Relaxed surfaces of GeCd2I4Cl2 (P-3m1)

Miller indices refer to the conventional cell with roughly a = 4.1 Å, c = 19.5 Å. A slab's termination, or an adsorbate's site, needn't be the most stable one. Unless it was free, the lattice is the bulk crystal's, which may come from another functional.

A (01-12) slab (8 Cd, 8 Cl, 4 Ge and 16 I atoms), relaxed in r2SCAN+rVV10:
36
Lattice="4.1203 0 0 0 20.785 0 0 0 27.7429" pbc="T T F"
I 0 4.993 7.308
Cl 0 13.867 7.412
I 0 17.635 8.128
Cd 2.06 13.314 8.824
Ge 2.06 19.511 8.772
Cd 2.06 5.247 9.241
I 0 1.081 9.314
I 0 11.673 10.321
I 2.06 7.902 10.374
Cl 2.06 15.053 10.762
Cl 0 4.642 10.995
I 2.06 18.824 11.442
Ge 0 0.255 12.03
Cd 0 13.994 12.154
Cd 0 6.841 12.316
I 2.06 2.152 12.818
Cl 2.06 5.995 13.892
I 0 9.29 13.853
I 2.06 12.72 13.89
Cl 0 16.015 13.851
I 0 19.858 14.925
Cd 2.06 15.169 15.427
Cd 2.06 8.016 15.589
Ge 2.06 0.97 15.713
I 0 3.186 16.3
Cl 2.06 17.368 16.748
Cl 0 6.957 16.981
I 2.06 10.337 17.422
I 0 14.108 17.369
I 2.06 0.144 18.429
Cd 0 16.763 18.502
Cd 0 8.696 18.919
Ge 0 2.5 18.97
I 2.06 4.375 19.615
Cl 2.06 8.144 20.331
I 2.06 17.017 20.435

A (01-18) slab (12 Cd, 12 Cl, 6 Ge and 24 I atoms), relaxed in r2SCAN+rVV10 with the first 20 atoms held:
54
Lattice="4.1203 0 0 0 34.5827 0 0 0 28.3776" pbc="T T F"
I 2.06 20.807 11.976
I 0 27.741 12.373
Cd 2.06 14.364 12.969
I 2.06 11.405 13.082
Cl 2.06 34.427 13.131
Cl 2.06 17.066 13.233
Ge 2.06 25.747 13.182
I 2.06 5.505 13.281
Cd 2.06 2.546 13.394
I 0 23.752 13.991
I 2.06 30.686 14.387
Cd 0 17.31 14.983
Cl 0 2.79 15.145
I 0 14.35 15.097
Cl 0 20.011 15.247
Ge 0 28.692 15.196
I 0 8.451 15.295
Cd 0 5.491 15.409
I 2.06 26.698 16.005
I 0 33.631 16.401
Cl 0 9.212 6.975
I 0 21.79 8.383
I 0 29.708 8.426
Cd 2.06 9.317 8.485
I 2.06 33.947 9.163
Cl 2.06 11.801 9.251
Ge 2.06 19.681 9.422
Cd 2.06 31.126 9.772
I 0 17.781 9.997
I 2.06 24.83 10.301
I 0 8.604 10.589
Cd 0 11.548 10.979
Ge 0 22.855 11.027
I 0 2.54 11.215
Cl 0 14.219 11.259
Cd 0 34.229 11.359
Cl 0 31.664 11.539
Cl 2.06 22.775 16.839
Cd 2.06 20.21 17.019
Cl 2.06 5.637 17.118
I 2.06 17.316 17.163
Cd 2.06 8.308 17.399
Ge 2.06 31.584 17.351
I 2.06 11.252 17.788
I 0 29.608 18.076
I 2.06 2.075 18.381
Cd 0 23.312 18.606
Ge 0 0.175 18.956
Cl 0 8.055 19.127
I 0 20.491 19.215
Cd 0 10.539 19.893
I 2.06 24.731 19.952
I 2.06 32.649 19.994
Cl 2.06 10.644 21.403

A (01-18) slab (18 Cd, 18 Cl, 9 Ge and 36 I atoms), relaxed in r2SCAN+rVV10 with the first 25 atoms held:
81
Lattice="4.1203 0 0 0 34.5827 0 0 0 34.4203" pbc="T T F"
Cd 0 17.31 14.983
Cl 0 2.79 15.145
I 0 14.35 15.097
Cl 0 20.011 15.247
Ge 0 28.692 15.196
I 0 8.451 15.295
Cd 0 5.491 15.409
I 2.06 26.698 16.005
I 0 33.631 16.401
Cd 2.06 20.255 16.998
I 2.06 17.296 17.111
Cl 2.06 5.735 17.159
Ge 2.06 31.637 17.21
I 2.06 11.396 17.309
Cl 2.06 22.957 17.261
Cd 2.06 8.437 17.423
I 0 29.643 18.019
I 2.06 1.994 18.415
Cd 0 23.201 19.012
I 0 20.241 19.125
Ge 0 0 19.224
Cl 0 8.681 19.173
I 0 14.342 19.324
Cl 0 25.902 19.275
Cd 0 11.382 19.437
Cl 0 9.323 6.926
I 0 21.805 8.239
Cd 2.06 9.386 8.44
I 0 29.788 8.546
Ge 2.06 19.62 9.206
I 2.06 34.021 9.166
Cl 2.06 11.851 9.263
I 0 17.733 9.821
Cd 2.06 31.228 9.865
I 2.06 24.817 10.257
I 0 8.619 10.522
Ge 0 22.824 10.871
Cd 0 11.561 10.991
I 0 2.661 11.157
Cl 0 14.242 11.288
Cd 0 34.375 11.345
Cl 0 31.821 11.628
I 2.06 20.707 11.746
I 0 27.737 12.372
Cd 2.06 14.402 12.993
Cl 2.06 0.037 13.141
I 2.06 11.38 13.079
Ge 2.06 25.707 13.214
I 2.06 5.548 13.259
Cl 2.06 17.103 13.252
Cd 2.06 2.629 13.369
I 0 23.704 13.9
I 2.06 30.662 14.428
I 2.06 32.613 19.992
I 0 4.988 20.52
Cd 2.06 26.063 21.052
Ge 2.06 2.985 21.206
Cl 2.06 11.589 21.168
I 2.06 23.144 21.161
I 2.06 17.312 21.341
Cl 2.06 28.655 21.279
Cd 2.06 14.29 21.428
I 0 0.955 22.048
I 2.06 7.985 22.674
Cl 0 31.454 22.792
Cl 0 14.45 23.133
Cd 0 28.9 23.075
I 0 26.031 23.263
Cd 0 17.131 23.429
Ge 0 5.868 23.549
I 0 20.073 23.898
I 2.06 3.875 24.163
I 0 10.959 24.6
Cd 2.06 32.047 24.555
Ge 2.06 9.072 25.215
Cl 2.06 16.841 25.158
I 2.06 29.253 25.255
I 0 33.487 25.874
Cd 2.06 19.306 25.98
I 0 6.887 26.182
Cl 0 19.369 27.494

A (0001) slab (2 Cd, 2 Cl, 1 Ge and 4 I atoms), relaxed in r2SCAN+rVV10:
9
Lattice="4.1203 0 0 -2.0601 3.5683 0 0 0 30.4072" pbc="T T F"
I 2.06 1.189 7.188
Cd 0 2.379 8.954
Cl 0 0 10.266
I 2.06 1.189 13.416
Ge 0 0 15.204
I 0 2.379 16.991
Cl 0 0 20.141
Cd 2.06 1.189 21.453
I 0 2.379 23.22

A (10-11) slab (8 Cd, 8 Cl, 4 Ge and 16 I atoms), relaxed in r2SCAN+rVV10 with the first 12 atoms held:
36
Lattice="4.1203 0 0 2.0601 19.8449 0 0 0 27.8953" pbc="T T F"
Cd 4.12 4.437 12.146
Cd 2.06 11.559 12.239
Ge 4.12 17.92 12.193
Cl 2.06 2.937 13.081
I 4.12 9.609 13.092
I 2.06 19.47 13.685
I 4.12 15.728 14.21
I 4.12 5.744 14.804
Cl 2.06 12.417 14.814
Cd 2.06 3.795 15.656
Cd 4.12 10.917 15.749
Ge 2.06 17.279 15.703
I 4.12 5.739 7.012
I 4.12 16.814 7.106
Cl 2.06 13.599 7.975
Ge 2.06 18.194 8.549
Cd 2.06 4.871 8.761
Cd 4.12 12.428 8.934
I 2.06 10.31 9.508
Cl 4.12 3.334 9.824
I 2.06 0.078 10.103
I 2.06 16.337 10.638
I 2.06 6.415 11.169
Cl 4.12 13.11 11.486
Cl 4.12 2.244 16.41
I 2.06 8.939 16.726
I 4.12 18.862 17.257
I 2.06 15.276 17.793
Cl 4.12 12.02 18.071
I 2.06 5.044 18.387
Cd 4.12 2.926 18.962
Cd 2.06 10.483 19.134
Ge 4.12 17.004 19.347
Cl 2.06 1.754 19.921
I 2.06 18.384 20.79
I 4.12 9.615 20.884

A (10-12) slab (8 Cd, 8 Cl, 4 Ge and 16 I atoms), relaxed in r2SCAN+rVV10 with the first 12 atoms held:
36
Lattice="4.1203 0 0 0 20.785 0 0 0 27.8997" pbc="T T F"
I 2.06 8.766 11.757
Ge 2.06 17.11 12.274
I 2.06 4.668 12.791
Cd 0 2.603 13.303
Cl 0 11.243 13.929
I 2.06 14.608 13.893
Cl 2.06 0.966 13.971
I 0 18.385 14.007
Cd 2.06 9.606 14.597
I 0 7.541 15.108
Ge 0 15.884 15.626
I 0 3.443 16.143
I 2.06 16.888 7.082
Cl 0 13.544 7.406
Cd 2.06 12.226 8.161
I 0 10.042 8.365
I 0 5.038 8.631
Ge 0 18.007 8.736
Cd 2.06 3.729 10.086
I 0 15.818 10.474
I 2.06 19.451 10.562
Cl 0 1.999 10.78
Cl 2.06 12.477 10.784
Cd 0 10.802 11.268
Cd 2.06 1.407 16.632
Cl 2.06 10.21 17.119
Cl 0 20.517 17.116
I 0 13.543 17.338
I 2.06 17.176 17.426
Cd 0 8.48 17.813
Ge 2.06 14.987 19.163
I 2.06 7.171 19.268
I 2.06 2.167 19.535
Cd 0 20.768 19.739
Cl 2.06 19.45 20.493
I 0 16.105 20.818

A (01-15) slab (10 Cd, 10 Cl, 5 Ge and 20 I atoms), relaxed in r2SCAN+rVV10 with the first 19 atoms held:
45
Lattice="4.1203 0 0 -2.0601 26.4461 0 0 0 28.7833" pbc="T T F"
Ge 2.06 21.632 11.758
Cd 2.06 3.811 11.931
I 0 19.505 12.09
I 2.06 6.718 12.497
Cl 0 15.576 12.458
Cl 0 3.648 13.691
I 2.06 12.507 13.652
I 2.06 26.165 14.06
Cd 2.06 15.414 14.218
Ge 0 24.039 14.392
Cd 0 6.218 14.565
I 2.06 21.913 14.723
I 0 9.125 15.131
Cl 2.06 17.984 15.092
Cl 2.06 6.055 16.325
I 0 14.914 16.286
I 2.06 2.126 16.694
Cd 0 17.821 16.852
Ge 0 0 17.026
Cl 0 11.276 7.287
I 2.06 0.191 7.961
Cd 2.06 11.132 8.797
I 2.06 21.341 8.858
Ge 0 19.084 9.298
I 2.06 17.099 9.421
Cd 0 1.228 9.61
I 0 4.112 9.741
Cl 2.06 13.466 9.949
I 0 10.135 10.765
I 0 23.757 11.428
Cl 2.06 1.291 11.47
Cd 0 13.014 11.617
Cd 2.06 8.618 17.166
Cl 0 20.341 17.313
I 0 24.321 17.355
I 2.06 11.497 18.018
Cl 0 8.166 18.835
I 2.06 17.52 19.042
Cd 2.06 20.404 19.174
I 0 4.532 19.362
Ge 2.06 2.547 19.485
I 0 0.291 19.925
Cd 0 10.5 19.986
I 0 21.441 20.823
Cl 2.06 10.355 21.497

A (12-31) slab (18 Cd, 18 Cl, 9 Ge and 36 I atoms), relaxed in r2SCAN+rVV10 with the first 29 atoms held:
81
Lattice="10.9012 0 0 -3.8933 19.568 0 0 0 27.1534" pbc="T T F"
Cd 7.787 6.483 11.352
Cd 1.557 13.55 11.765
Cl -0.779 5.209 11.891
I 3.893 18.027 11.906
I 1.557 8.304 12.127
Ge 10.123 0.279 12.231
I 3.893 11.821 12.335
I 1.557 2.099 12.556
Cl 6.229 14.916 12.572
Cd 3.893 6.576 12.697
Cd -2.336 13.643 13.11
Cl 6.229 5.302 13.236
I 0 18.12 13.252
I 8.565 8.397 13.473
Ge 6.229 0.372 13.577
I 0 11.914 13.681
I 8.565 2.192 13.902
Cl 2.336 15.009 13.917
Cd 0 6.669 14.043
Cd 4.672 13.736 14.456
Cl 2.336 5.395 14.582
I 7.008 18.213 14.597
I 4.672 8.49 14.818
Ge 2.336 0.465 14.922
I 7.008 12.007 15.026
I 4.672 2.285 15.247
Cl -1.557 15.102 15.263
Cd 7.008 6.761 15.388
Cd 0.779 13.829 15.801
Cl 0.045 14.474 7.412
I 2.355 6.461 7.656
I 4.556 12.256 7.763
I 4.609 17.583 7.804
Cd 2.161 13.469 8.177
Ge 0.115 0.088 8.279
I 2.422 1.771 8.432
Cl 7.255 14.738 8.813
Cd 4.562 5.917 9.211
I 9.328 7.733 9.164
I 0.762 17.816 9.152
Cd -1.501 13.558 9.294
Ge 3.136 19.193 9.416
Cl 6.756 4.875 9.474
I 9.478 1.861 9.679
I 0.642 11.529 9.657
Cd 0.762 6.459 10.079
Cl 3.091 14.885 10.167
Cd 5.509 13.493 10.327
I -3.143 18.016 10.39
I 5.367 8.251 10.66
Ge 3.265 0.259 10.767
I 7.761 11.677 10.92
Cl 2.952 4.915 10.987
I 5.467 1.952 11.204
Cl -0.723 14.911 11.406
Cl 9.288 5.401 15.747
I 3.098 18.36 15.949
I 0.804 8.634 16.234
Cl 5.613 15.396 16.166
Ge 9.194 0.485 16.386
I 3.198 12.061 16.493
I 0.808 2.295 16.763
Cd 3.056 6.818 16.826
Cl 5.475 5.427 16.987
Cd 7.804 13.852 17.075
I 7.923 8.782 17.496
I -0.913 18.451 17.475
Ge 5.429 1.119 17.737
Cl 1.809 15.437 17.679
Cd -0.835 6.753 17.86
Cd 4.003 14.395 17.943
I 7.803 2.496 18.002
I -0.763 12.578 17.989
Cl 1.311 5.574 18.341
I 6.144 18.541 18.721
Ge 1.443 0.656 18.875
Cd 6.404 6.843 18.976
I 3.956 2.729 19.35
I 4.009 8.055 19.391
I 6.21 13.851 19.498
Cl 8.52 5.837 19.742

A (10-10) slab (16 Cd, 16 Cl, 8 Ge and 32 I atoms), relaxed in r2SCAN+rVV10 with the first 30 atoms held:
72
Lattice="8.2405 0 0 0 19.5215 0 0 0 28.653" pbc="T T F"
I 0 1.793 11.948
I 4.12 1.793 11.948
I 0 8.014 11.948
I 4.12 8.014 11.948
Cd 0 13.272 11.948
Cd 4.12 13.272 11.948
Cd 2.06 6.25 13.137
Cd 6.18 6.25 13.137
I 2.06 11.508 13.137
I 6.18 11.508 13.137
I 2.06 17.728 13.137
I 6.18 17.728 13.137
Ge 0 0 14.327
Ge 4.12 0 14.327
Cl 0 4.942 14.327
Cl 4.12 4.942 14.327
Cl 0 14.579 14.327
Cl 4.12 14.579 14.327
I 2.06 1.793 15.516
I 6.18 1.793 15.516
I 2.06 8.014 15.516
I 6.18 8.014 15.516
Cd 2.06 13.272 15.516
Cd 6.18 13.272 15.516
Cd 0 6.25 16.705
Cd 4.12 6.25 16.705
I 0 11.508 16.705
I 4.12 11.508 16.705
I 0 17.728 16.705
I 4.12 17.728 16.705
Ge 4.12 0.337 7.346
Cl 0 14.616 7.412
Cl 4.12 14.611 7.402
I 2.065 6.78 7.898
I 6.176 6.78 7.898
I 2.093 1.828 8.313
I 6.148 1.828 8.313
Cd 2.059 13.612 8.563
Cd 6.182 13.612 8.563
I 4.12 17.885 9.316
I 4.12 11.603 9.448
I 0 11.606 9.463
I 0 17.826 9.512
Cd 4.12 6.131 9.749
Cd 0 6.166 9.742
Ge 1.97 -0.001 10.742
Ge 6.271 -0.001 10.742
Cl 2.051 4.797 11.018
Cl 6.19 4.797 11.018
Cl 2.074 14.689 10.952
Cl 6.167 14.689 10.952
Cl 2.069 14.724 17.635
Cl 6.171 14.724 17.635
Cl 2.047 4.832 17.701
Cl 6.194 4.832 17.701
Ge 2.151 0.001 17.911
Ge 6.09 0.001 17.911
Cd 0 13.39 18.904
Cd 4.12 13.356 18.911
I 4.12 1.695 19.141
I 0 7.918 19.205
I 4.12 7.915 19.19
I 0 1.636 19.337
Cd 2.061 5.909 20.09
Cd 6.179 5.909 20.09
I 2.028 17.693 20.34
I 6.213 17.693 20.34
I 2.056 12.741 20.755
I 6.185 12.741 20.755
Cl 4.12 4.905 21.241
Cl 0 4.91 21.251
Ge 0 19.185 21.307

A (10-13) slab (16 Cd, 16 Cl, 8 Ge and 32 I atoms), relaxed in r2SCAN+rVV10 with the first 30 atoms held:
72
Lattice="8.2405 0 0 2.0601 22.2639 0 0 0 26.8949" pbc="T T F"
Cd 4.12 12.781 11.485
Cd 8.241 12.781 11.485
I 4.12 17.832 11.542
I 8.241 17.832 11.542
I 2.06 10.662 11.68
I 6.18 10.662 11.68
I 2.06 6.455 12.086
I 6.18 6.455 12.086
I 2.06 21.549 12.224
I 6.18 21.549 12.224
Cd 4.12 4.336 12.281
Cd 8.241 4.336 12.281
Cl 2.06 2.618 12.695
Cl 6.18 2.618 12.695
Ge 2.06 18.833 13.447
Ge 6.18 18.833 13.447
Cl 4.12 12.783 14.2
Cl 8.241 12.783 14.2
Cd 2.06 11.065 14.614
Cd 6.18 11.065 14.614
I 2.06 16.116 14.671
I 6.18 16.116 14.671
I 4.12 8.947 14.809
I 8.241 8.947 14.809
I 4.12 4.739 15.215
I 8.241 4.739 15.215
Cd 2.06 2.62 15.409
Cd 6.18 2.62 15.409
I 4.12 19.833 15.353
I 8.241 19.833 15.353
Ge 8.204 0.012 7.373
I 4.484 7.088 7.752
Cl 4.107 16.14 8.122
Cl 8.262 16.144 8.122
I 8.707 7.864 8.323
I 2.051 19.642 8.279
I 6.177 19.558 8.424
I 4.122 12.522 8.507
I 8.227 12.524 8.504
Cd 2.061 14.694 8.674
Cd 6.183 14.747 8.683
I 1.996 0.927 8.871
I 6.192 0.941 8.905
Cd 2.318 5.916 9.28
Cd 6.613 6.232 9.284
Cl 8.265 4.251 9.622
Cl 3.96 3.978 9.77
Ge 4.205 20.529 10.267
Ge 8.144 20.533 10.274
Cl 2.058 14.496 11.294
Cl 6.181 14.497 11.284
Cl 4.122 0.905 15.601
Cl 8.24 0.905 15.611
Ge 4.036 17.136 16.628
Ge 8.337 17.132 16.621
Cl 2.22 11.423 17.125
Cl 6.156 11.15 17.273
Cd 7.808 9.169 17.611
Cd 3.863 9.486 17.615
I 4.184 14.475 18.024
I 8.229 14.46 17.989
Cd 4.119 0.707 18.221
Cd 8.238 0.655 18.212
I 2.058 2.879 18.387
I 6.194 2.877 18.391
I 2.063 18.107 18.471
I 5.714 7.537 18.572
I 6.19 18.024 18.616
Cl 4.134 21.525 18.773
Cl 8.219 21.521 18.773
I 1.697 8.313 19.143
Ge 6.217 15.389 19.521

A (10-15) slab (10 Cd, 10 Cl, 5 Ge and 20 I atoms), relaxed in r2SCAN+rVV10 with the first 19 atoms held:
45
Lattice="4.1203 0 0 2.0601 26.4461 0 0 0 29.0914" pbc="T T F"
Ge 4.12 9.595 11.912
I 4.12 6.667 12.458
Cl 2.06 15.651 12.612
Cd 4.12 17.418 12.616
I 2.06 19.523 12.928
I 2.06 23.707 13.529
Cl 4.12 1.133 13.846
Cd 4.12 25.812 13.841
I 2.06 10.117 14
Ge 2.06 7.188 14.546
I 2.06 4.26 15.092
Cl 4.12 13.244 15.246
Cd 2.06 15.011 15.25
I 4.12 17.116 15.562
I 4.12 21.3 16.163
Cd 2.06 23.404 16.475
Cl 4.12 25.172 16.479
I 4.12 7.71 16.633
Ge 4.12 4.781 17.18
I 4.12 11.347 7.023
I 4.12 2.194 8.237
Cl 4.12 5.785 8.794
Cd 2.06 4.259 8.97
Ge 2.06 11.759 8.985
I 4.12 21.407 9.217
I 2.06 9.074 9.74
Cl 4.12 17.767 10.049
Cd 2.06 19.649 10.071
I 4.12 26.01 10.845
Cd 4.12 1.638 11.177
I 4.12 12.422 11.227
Cl 2.06 3.376 11.433
Cl 2.06 11.001 17.658
I 4.12 1.955 17.864
Cd 4.12 12.739 17.914
I 2.06 14.813 18.246
Cd 4.12 21.173 19.02
Cl 2.06 23.056 19.042
I 2.06 5.302 19.352
I 2.06 19.416 19.875
Ge 2.06 2.618 20.107
Cd 2.06 10.118 20.122
Cl 4.12 8.591 20.297
I 4.12 12.183 20.854
I 4.12 3.029 22.069

A (21-31) slab (18 Cd, 18 Cl, 9 Ge and 36 I atoms), relaxed in r2SCAN+rVV10 with the first 29 atoms held:
81
Lattice="10.9012 0 0 3.8933 19.568 0 0 0 26.2879" pbc="T T F"
I 4.672 1.293 11.025
I 10.901 17.252 11.226
I 4.672 7.499 11.454
Cl 13.237 14.08 11.458
Cd 7.008 5.708 11.781
Cd 4.672 12.745 11.816
Ge 13.237 19.01 11.798
Cl 9.344 4.373 12.139
I 7.008 10.954 12.143
I 0.779 1.2 12.371
I 7.008 17.159 12.572
I 11.68 7.406 12.799
Cl 9.344 13.987 12.803
Cd 3.115 5.615 13.126
Ge 9.344 18.917 13.144
Cd 11.68 12.652 13.162
Cl 5.451 4.28 13.485
I 3.115 10.861 13.489
I 7.787 1.107 13.716
I 14.016 17.066 13.917
I 7.787 7.313 14.145
Cl 5.451 13.894 14.149
Cd 10.123 5.522 14.472
Cd 7.787 12.559 14.507
Ge 5.451 18.824 14.489
Cl 1.557 4.187 14.83
I 10.123 10.768 14.834
I 3.893 1.014 15.062
I 10.123 16.973 15.263
I 5.431 6.293 6.786
I 11.625 17.453 7.092
Cl 3.139 14.152 7.549
I 7.651 11.924 7.682
Ge 14.062 19.28 7.836
I 1.635 1.404 8.225
Cd 7.666 5.613 8.226
Cd 5.236 13.038 8.232
Cl 9.828 4.482 8.304
I 1.567 7.277 8.426
I 7.767 17.325 8.49
Ge 10.102 18.738 8.945
Cl 10.305 14.283 9.029
Cd 3.882 5.887 9.223
Cd 12.449 12.998 9.247
I 3.726 10.949 9.446
I 8.648 1.245 9.509
I 3.863 17.394 9.698
Cl 6.103 4.279 9.842
I 8.496 7.665 10.012
Ge 6.369 19.215 10.307
Cd 10.91 5.778 10.367
Cd 8.604 12.863 10.384
Cl 6.15 14.273 10.358
I 10.854 10.971 10.718
Cl 2.345 4.414 10.878
Cl 12.45 13.853 15.41
I 3.941 7.296 15.57
Cl 8.645 3.994 15.93
Cd 6.191 5.403 15.904
Cd 3.885 12.488 15.921
Ge 12.319 18.62 15.981
I 6.299 10.601 16.276
Cl 8.691 13.987 16.446
I 10.932 0.872 16.59
I 11.068 7.318 16.842
I 6.147 17.021 16.779
Cd 2.346 5.269 17.04
Cd 10.912 12.379 17.065
Cl 4.489 3.983 17.259
Ge 8.586 19.097 17.343
I 7.028 0.942 17.798
I 2.326 10.99 17.862
Cl 4.966 13.784 17.984
Cd 9.559 5.229 18.055
Cd 7.128 12.653 18.062
I 13.159 16.862 18.063
Ge 4.625 18.555 18.451
I 7.143 6.343 18.606
Cl 11.655 4.114 18.739
I 3.17 0.814 19.196
I 9.363 11.973 19.502

A (10-16) slab (10 Cd, 10 Cl, 5 Ge and 20 I atoms), relaxed in r2SCAN+rVV10 with the first 19 atoms held:
45
Lattice="4.1203 0 0 0 28.9734 0 0 0 28.2499" pbc="T T F"
Ge 0 7.88 11.721
I 0 4.913 11.998
I 0 24.422 12.21
Cd 2.06 26.49 12.712
Cl 0 28.25 12.877
Cl 2.06 13.846 12.969
Cd 0 15.606 13.133
I 2.06 17.673 13.635
I 2.06 8.209 13.847
Ge 2.06 5.243 14.125
I 2.06 2.277 14.403
I 2.06 21.786 14.615
Cd 0 23.853 15.117
Cl 2.06 25.613 15.281
Cl 0 11.209 15.373
Cd 2.06 12.969 15.537
I 0 15.037 16.04
I 0 5.572 16.252
Ge 0 2.606 16.529
I 0 10.096 7.008
I 2.06 21.942 7.158
Cl 2.06 18.382 8.215
Cd 0 20.267 8.155
Ge 2.06 10.315 8.998
I 2.06 7.567 9.503
I 2.06 27.126 9.718
Cd 0 0.207 10.445
Cl 2.06 1.747 10.435
Cl 0 16.301 10.62
Cd 2.06 18.075 10.767
I 0 20.284 11.016
I 0 10.763 11.295
I 0 28.696 16.955
I 0 19.175 17.234
Cd 2.06 21.384 17.483
Cl 0 23.158 17.63
Cl 2.06 8.739 17.815
Cd 0 10.279 17.804
I 2.06 12.333 18.532
I 2.06 2.918 18.747
Ge 2.06 0.171 19.252
Cl 2.06 21.077 20.035
Cd 0 19.192 20.095
I 2.06 17.517 21.092
I 0 0.39 21.242

A (21-32) slab (18 Cd, 18 Cl, 9 Ge and 36 I atoms), relaxed in r2SCAN+rVV10 with the first 31 atoms held:
81
Lattice="10.9012 0 0 -3.1146 19.7069 0 0 0 26.4494" pbc="T T F"
I 8.565 0.977 11.244
Cl 6.229 4.157 11.229
Cl -0.779 13.888 11.212
I 7.787 17.069 11.198
Cd 1.557 12.532 11.479
I 3.893 10.723 11.683
Ge -0.779 18.784 11.889
I 8.565 7.138 12.095
Cd 0 5.329 12.299
Cl 6.229 13.704 12.548
I 3.893 16.884 12.534
I 4.672 0.792 12.58
Cl 2.336 3.973 12.565
Cd 8.565 12.347 12.815
I 0 10.538 13.019
Ge 6.229 18.599 13.225
I 4.672 6.954 13.431
Cd 7.008 5.145 13.635
I 0.779 0.607 13.915
Cl 9.344 3.788 13.901
Cl 2.336 13.519 13.884
I 0 16.7 13.87
Cd 4.672 12.162 14.151
I 7.008 10.354 14.354
Ge 2.336 18.415 14.561
I 0.779 6.769 14.767
Cd 3.115 4.96 14.971
Cl 5.451 3.603 15.237
Cl -1.557 13.335 15.22
I 7.008 16.515 15.206
I 7.787 0.423 15.251
I -2.398 17.542 7.084
I 4.516 12.029 7.286
Cl 0 14.247 7.322
I 9.356 6.383 7.374
Cd 2.103 13.101 7.915
Ge 0.055 19.337 7.957
I 5.525 1.273 8.455
I 4.65 17.328 8.476
Cl 2.824 4.37 8.727
Cd 0.663 5.504 8.753
Cl 7.173 14.263 8.813
Cd -1.587 12.965 8.937
I 0.596 10.92 8.975
Ge 6.993 18.703 9.015
I 5.439 7.221 9.055
I 1.641 1.041 9.731
Cd 7.757 5.774 9.723
I 0.747 17.319 9.682
Cd 5.474 12.741 10.051
Cl 3.022 14.161 10.132
Cl 9.984 4.07 10.244
I 7.723 10.831 10.255
Ge 3.258 19.082 10.419
I 1.514 7.39 10.713
Cd 3.911 5.514 10.869
Cd 0.761 11.977 15.58
I 3.158 10.101 15.736
Ge -1.701 18.116 16.03
I 7.85 6.661 16.194
Cl 5.589 13.422 16.206
Cl 1.65 3.331 16.318
Cd 10.099 4.751 16.399
Cd 7.816 11.718 16.726
I 3.031 16.451 16.719
I 3.925 0.173 16.767
I -0.767 10.271 17.394
Ge 5.466 18.495 17.434
Cd 6.259 4.527 17.512
I 4.076 6.572 17.474
Cl 8.4 3.229 17.636
Cd 4.009 11.988 17.696
Cl 1.848 13.122 17.723
I 0.022 0.164 17.974
I -0.853 16.219 17.994
Cd 2.569 4.391 18.534
Ge 1.502 17.862 18.492
Cl 4.672 3.245 19.127
I 6.217 11.109 19.075
I 0.155 5.463 19.164
I 3.956 19.657 19.365

A (10-16) slab (20 Cd, 20 Cl, 10 Ge and 40 I atoms), relaxed in r2SCAN+rVV10 with the first 36 atoms held:
90
Lattice="8.2405 0 0 0 28.9734 0 0 0 26.401" pbc="T T F"
Cl 0 3.33 10.842
Cl 4.12 3.33 10.842
Cd 2.06 5.09 11.007
Cd 6.18 5.09 11.007
I 0 7.157 11.509
I 4.12 7.157 11.509
I 0 26.666 11.721
I 4.12 26.666 11.721
Ge 0 23.7 11.998
Ge 4.12 23.7 11.998
I 0 20.734 12.276
I 4.12 20.734 12.276
I 0 11.269 12.488
I 4.12 11.269 12.488
Cd 2.06 13.337 12.99
Cd 6.18 13.337 12.99
Cl 2.06 0.693 13.246
Cl 6.18 0.693 13.246
Cl 0 15.097 13.155
Cl 4.12 15.097 13.155
Cd 0 2.453 13.411
Cd 4.12 2.453 13.411
I 2.06 4.52 13.913
I 6.18 4.52 13.913
I 2.06 24.029 14.125
I 6.18 24.029 14.125
Ge 2.06 21.063 14.403
Ge 6.18 21.063 14.403
I 2.06 18.097 14.68
I 6.18 18.097 14.68
I 2.06 8.633 14.892
I 6.18 8.633 14.892
Cd 0 10.7 15.394
Cd 4.12 10.7 15.394
Cl 2.06 12.46 15.559
Cl 6.18 12.46 15.559
I 0 26.333 7.363
Ge 0 0.148 7.481
I 4.121 26.131 7.476
I 4.11 16.679 7.667
I 8.233 16.681 7.668
I 2.061 9.393 8.001
I 6.181 9.393 8.002
Cl 2.059 5.687 8.482
Cl 6.181 5.687 8.482
Cl 0.033 20.21 8.535
Cl 4.153 20.21 8.537
Cd 2.084 18.679 8.591
Cd 6.203 18.677 8.588
Cd 0.001 7.564 8.684
Cd 4.121 7.563 8.683
I 2.041 0.436 9.209
I 6.2 0.434 9.212
Ge 2.149 26.403 9.554
Ge 6.092 26.404 9.553
I 6.187 23.449 9.847
I 2.056 23.452 9.844
I 2.058 13.814 10.026
I 6.179 13.811 10.026
Cd 4.123 15.854 10.541
Cd 8.239 15.855 10.542
Cl 2.063 17.554 10.96
Cl 6.182 17.553 10.95
Cl 4.117 27.21 15.441
Cl 8.239 27.21 15.451
Cd 2.058 28.91 15.86
Cd 6.182 28.908 15.859
I 0.001 1.979 16.375
I 4.122 1.976 16.375
I 4.124 21.311 16.557
I 8.234 21.314 16.554
Ge 0.089 18.359 16.848
Ge 4.031 18.36 16.847
I 4.14 15.353 17.192
I 8.221 15.355 17.189
Cd 2.059 8.227 17.718
Cd 6.18 8.226 17.717
Cd 4.096 26.084 17.81
Cd 8.218 26.086 17.813
Cl 0 10.103 17.919
Cl 4.121 10.103 17.919
Cl 2.027 24.553 17.864
Cl 6.147 24.553 17.866
I -0.001 6.396 18.399
I 4.119 6.397 18.4
I 2.071 28.084 18.734
I 6.188 28.082 18.733
Ge 6.181 15.642 18.92
I 2.059 18.632 18.925
I 6.18 18.43 19.038
